Relaxed structures from a DFT study of Cl substituting for Cu at the coincidence interface of Al-terminated θ-CuAl2(001) with O-terminated α-quartz SiO2(0001)

They can include metastable forms and reference structures, such as a clean host or a free molecule. Learned potentials proposed many of the starting structures, and made any amorphous part.

A slab (Al60ClCu29O60Si25, net moment 1.7 μB), relaxed in r2SCAN with the first 33 atoms held:
175
Lattice="6.0007 6.0007 0 -12.0015 6.0007 0 0 0 34.44" pbc="T T F"
Si 0.973 8.276 14.96
Si -8.948 5.575 15.169
Si -3.844 6.82 15.224
Si -0.735 3.488 15.343
Si -7.188 10.127 15.366
O -0.461 8.734 15.455
O -10.153 6.341 15.935
O -2.442 6.659 16.078
O 3.544 3.689 16.25
O -8.274 4.513 16.232
O -5.091 6.608 16.162
O 2.003 7.923 16.155
O 0.512 3.317 16.334
O -2.027 3.926 16.295
Al -1.923 8.589 16.326
O -5.868 10.186 16.315
Al -11.251 5.637 17.222
Cu -9.641 8.009 17.177
Al -3.192 2.905 17.411
Al -2.028 5.475 17.397
Cu 2.129 6.307 17.576
Al 0.736 4.32 17.81
Al -5.433 6.169 17.845
Al 3.356 4.197 17.956
Al -7.807 4.883 18.028
Cu -5.854 8.768 18.124
Cu 0.384 1.928 18.578
Cu -5.693 3.621 18.627
Al 4.371 6.695 18.581
Al -0.073 6.829 18.58
Al -7.758 7.617 18.769
Cu -3.624 4.786 19.001
Al -4.044 9.908 18.999
O -8.611 7.804 6.538
O -3.5 9.715 6.498
O -0.251 0.682 6.575
O -3.266 3.976 6.568
O 1.546 5.706 6.673
O -10.897 6.514 7.412
O -6.266 7.834 7.607
O -2.167 4.13 7.742
O 2.671 5.835 7.821
Si -4.074 9.256 7.903
Si -7.907 7.771 7.986
Si -3.748 4.035 8.112
O -5.752 9.106 8.076
Si -0.336 0.58 8.186
Si 1.142 5.426 8.214
O -3.459 7.808 8.33
O -4.452 5.334 8.736
O -4.339 2.752 8.845
O 0.857 3.969 8.79
O -8.236 6.424 8.814
O 5.202 5.308 8.994
O -8.24 9.003 8.993
O -0.683 1.851 9.096
O 0.291 6.52 9.052
O -3.82 10.299 9.142
Si -3.896 6.707 9.4
Si -0.029 3.116 9.835
Si -7.515 10.154 9.839
Si -8.952 5.44 9.856
Si 0.897 7.784 9.875
O -2.596 6.333 10.292
O -1.212 4.042 10.401
O -5.059 7.266 10.375
O -0.262 8.589 10.649
O -7.795 4.749 10.749
O 3.322 4.899 10.69
O -9.931 6.255 10.874
O 1.948 7.185 10.943
O -6.461 9.52 10.898
O 0.881 2.594 11.071
Si -1.938 5.21 11.224
Si -5.688 8.237 11.476
Si -6.907 3.725 11.587
Si 2.692 5.965 11.697
Si -10.466 7.375 11.902
O -3.104 4.443 12.047
O -0.882 5.973 12.18
O -5.737 4.554 12.345
O -6.723 7.332 12.34
O -4.511 8.784 12.452
O 1.607 5.116 12.574
O 3.806 6.693 12.606
O -1.877 9.015 12.703
O -9.252 7.949 12.829
O 0.415 0.741 12.903
Si -4.312 4.619 13.085
Si 0.267 5.689 13.272
Si -3.317 9.238 13.383
Si -7.78 7.762 13.474
Si -1.005 0.797 13.672
O -4.025 6.044 13.836
O -9.486 4.76 13.883
O 0.761 7.034 13.977
O -7.145 9.104 14.12
O -4.252 3.468 14.193
O -0.402 4.702 14.352
O -1.113 2.177 14.514
O -7.862 6.651 14.662
O 4.766 5.63 14.764
O -3.393 8.397 14.838
Cu -1.885 8.475 18.875
Cu -9.745 6.345 19.192
Cu -1.035 4.28 19.517
Cu -4.085 7.394 19.555
Cu 2.043 7.715 19.572
Cu -7.016 10.356 19.683
Al -2.112 6.323 20.644
Al 0.944 5.433 20.748
Al -0.168 2.306 20.905
Al 2.865 3.49 20.915
Al -5.144 5.43 20.877
Al -6.012 8.328 20.853
Al -0.107 8.43 20.872
Al -3.117 3.532 21.042
Al 3.918 6.31 21.059
Al -7.949 6.358 21.077
Al -2.873 9.208 21.128
Al -4.887 11.156 21.148
Cu -10.067 7.365 21.922
Cu -1.027 4.412 22.021
Cu 1.917 7.407 21.997
Cu -7.004 4.373 22.149
Cu -4.041 7.318 22.137
Cu -7.016 10.31 22.091
Al -1.985 2.341 23.236
Al 0.993 3.381 23.209
Al -0.1 6.428 23.21
Al -8.015 8.271 23.242
Al -0.09 0.414 23.251
Al -4.989 3.457 23.297
Al 2.861 5.273 23.267
Al -3.05 5.35 23.297
Al -4.98 9.348 23.344
Al -9.084 5.278 23.352
Al -6.054 6.384 23.393
Al -1.998 8.297 23.464
Cu -1.028 4.381 24.449
Cu 1.978 7.357 24.359
Cu -7.065 10.338 24.44
Cu -10.067 7.341 24.458
Cu -7.051 4.363 24.605
Cu -4.048 7.326 24.619
Al 4.013 6.436 25.541
Al -0.085 2.33 25.614
Al -3.091 3.426 25.555
Al 2.855 3.403 25.574
Al 0.994 5.357 25.572
Al -6.137 8.293 25.644
Al -0.021 8.323 25.606
Al -5.006 11.252 25.62
Al -8.065 6.393 25.723
Al -2.002 6.402 25.745
Al -4.999 5.343 25.825
Al -3.088 9.263 25.84
Cu 2.01 7.396 26.779
Cu -7.117 10.404 26.837
Cu -1.018 4.38 26.93
Cu -10.102 7.329 26.965
Cu -7.094 4.365 27.096
Al 1.102 3.515 27.834
Al -0.204 0.422 27.864
Al -2.017 2.338 27.883
Al -9.343 5.091 27.907
Al 2.943 5.414 27.874
Al -6.323 6.642 27.887
Al -4.986 3.316 27.978
Al -3.102 5.087 28.005
Al 0.242 6.261 28.025
Al -1.587 8.114 27.995
Al -8.158 8.499 27.961
Al -5.26 9.307 27.988
Cl -3.053 6.892 29.525

A slab (Al60ClCu29O60Si25, net moment 1.7 μB), relaxed in r2SCAN with the first 33 atoms held:
175
Lattice="6.0007 6.0007 0 -12.0015 6.0007 0 0 0 34.44" pbc="T T F"
Si 0.973 8.276 14.96
Si -8.948 5.575 15.169
Si -3.844 6.82 15.224
Si -0.735 3.488 15.343
Si -7.188 10.127 15.366
O -0.461 8.734 15.455
O -10.153 6.341 15.935
O -2.442 6.659 16.078
O 3.544 3.689 16.25
O -8.274 4.513 16.232
O -5.091 6.608 16.162
O 2.003 7.923 16.155
O 0.512 3.317 16.334
O -2.027 3.926 16.295
Al -1.923 8.589 16.326
O -5.868 10.186 16.315
Al -11.251 5.637 17.222
Cu -9.641 8.009 17.177
Al -3.192 2.905 17.411
Al -2.028 5.475 17.397
Cu 2.129 6.307 17.576
Al 0.736 4.32 17.81
Al -5.433 6.169 17.845
Al 3.356 4.197 17.956
Al -7.807 4.883 18.028
Cu -5.854 8.768 18.124
Cu 0.384 1.928 18.578
Cu -5.693 3.621 18.627
Al 4.371 6.695 18.581
Al -0.073 6.829 18.58
Al -7.758 7.617 18.769
Cu -3.624 4.786 19.001
Al -4.044 9.908 18.999
O -8.614 7.803 6.537
O -3.507 9.714 6.498
O -0.248 0.693 6.577
O -3.261 3.978 6.57
O 1.535 5.707 6.674
O -10.896 6.519 7.417
O -6.27 7.83 7.605
O -2.168 4.123 7.75
O 2.663 5.833 7.819
Si -4.078 9.252 7.903
Si -7.911 7.768 7.986
Si -3.75 4.031 8.112
O -5.755 9.101 8.078
Si -0.337 0.58 8.187
Si 1.136 5.422 8.216
O -3.462 7.804 8.327
O -4.453 5.33 8.739
O -4.351 2.747 8.835
O 0.853 3.963 8.789
O -8.239 6.42 8.814
O 5.198 5.303 8.986
O -8.242 8.999 8.994
O -0.687 1.845 9.105
O 0.286 6.513 9.059
O -3.822 10.294 9.144
Si -3.896 6.704 9.399
Si -0.03 3.113 9.838
Si -7.515 10.152 9.837
Si -8.954 5.437 9.856
Si 0.894 7.781 9.874
O -2.595 6.331 10.29
O -1.211 4.04 10.406
O -5.057 7.264 10.376
O 3.325 4.9 10.69
O -0.261 8.587 10.651
O -7.797 4.747 10.75
O -9.934 6.252 10.874
O 1.953 7.189 10.938
O -6.46 9.519 10.896
O 0.882 2.593 11.072
Si -1.939 5.21 11.224
Si -5.687 8.237 11.476
Si -6.908 3.724 11.588
Si 2.693 5.968 11.694
Si -10.466 7.372 11.903
O -3.106 4.444 12.046
O -0.885 5.975 12.182
O -5.739 4.553 12.347
O -6.723 7.332 12.34
O -4.511 8.785 12.452
O 1.605 5.12 12.568
O 3.805 6.695 12.606
O -1.877 9.013 12.703
O -9.252 7.945 12.83
O 0.415 0.74 12.904
Si -4.313 4.619 13.085
Si 0.267 5.69 13.271
Si -3.317 9.238 13.384
Si -7.78 7.762 13.475
Si -1.006 0.797 13.672
O -4.026 6.045 13.836
O -9.486 4.76 13.883
O 0.761 7.034 13.977
O -7.145 9.104 14.12
O -4.252 3.468 14.193
O -0.4 4.7 14.351
O -1.113 2.176 14.515
O -7.861 6.65 14.663
O 4.765 5.629 14.764
O -3.393 8.397 14.839
Cu -1.888 8.474 18.866
Cu -9.751 6.344 19.177
Cu -1.028 4.27 19.529
Cu -4.089 7.397 19.538
Cu 2.045 7.704 19.588
Cu -7.031 10.344 19.696
Al -2.125 6.305 20.638
Al 0.95 5.443 20.764
Al -0.18 2.29 20.916
Al 2.858 3.493 20.92
Al -5.135 5.416 20.851
Al -6.018 8.324 20.854
Al -0.106 8.384 20.878
Al -3.101 3.523 21.047
Al 3.9 6.299 21.07
Al -7.963 6.36 21.058
Al -2.902 9.202 21.117
Al -4.904 11.168 21.141
Cu -10.077 7.371 21.912
Cu -1.011 4.393 22.04
Cu 1.93 7.413 22.039
Cu -7.005 4.353 22.079
Cu -4.048 7.304 22.113
Cu -7.021 10.311 22.115
Al 0.998 3.378 23.244
Al -0.06 6.391 23.242
Al -8.034 8.279 23.232
Al -0.09 0.411 23.276
Al -1.971 2.341 23.296
Al -4.983 3.449 23.294
Al -9.097 5.304 23.307
Al -3.018 5.332 23.292
Al 2.875 5.271 23.319
Al -6.087 6.393 23.309
Al -4.976 9.341 23.331
Al -1.964 8.23 23.387
Cu 1.998 7.387 24.433
Cu -7.079 4.331 24.48
Cu -1.001 4.359 24.512
Cu -4.025 7.301 24.547
Cu -10.059 7.359 24.457
Cu -7.022 10.3 24.481
Al 2.926 3.4 25.625
Al -5.056 5.246 25.622
Al 1.035 5.345 25.58
Al -8.012 6.397 25.633
Al 4.056 6.399 25.567
Al -0.082 8.247 25.594
Al -4.998 11.332 25.637
Al -0.069 2.378 25.704
Al -3.007 3.443 25.684
Al -6.08 8.261 25.698
Al -3.134 9.364 25.695
Al -2 6.225 25.784
Cu -7.14 4.284 26.905
Cu 2.045 7.441 26.861
Cu -7.027 10.331 26.916
Cu -4.047 7.277 27.039
Cu -10.059 7.435 26.965
Al 1.244 3.732 27.812
Al -1.851 8.063 27.838
Al -0.093 0.384 27.905
Al -1.914 2.25 27.934
Al -9.147 5.351 27.928
Al -7.918 8.228 27.89
Al -4.934 9.458 27.919
Al -5.297 3.177 28.05
Al -3.509 5.051 27.983
Al 3.139 5.562 28.022
Al -6.155 6.287 27.955
Al 0.16 6.329 27.95
Cl -2.006 3.911 29.57
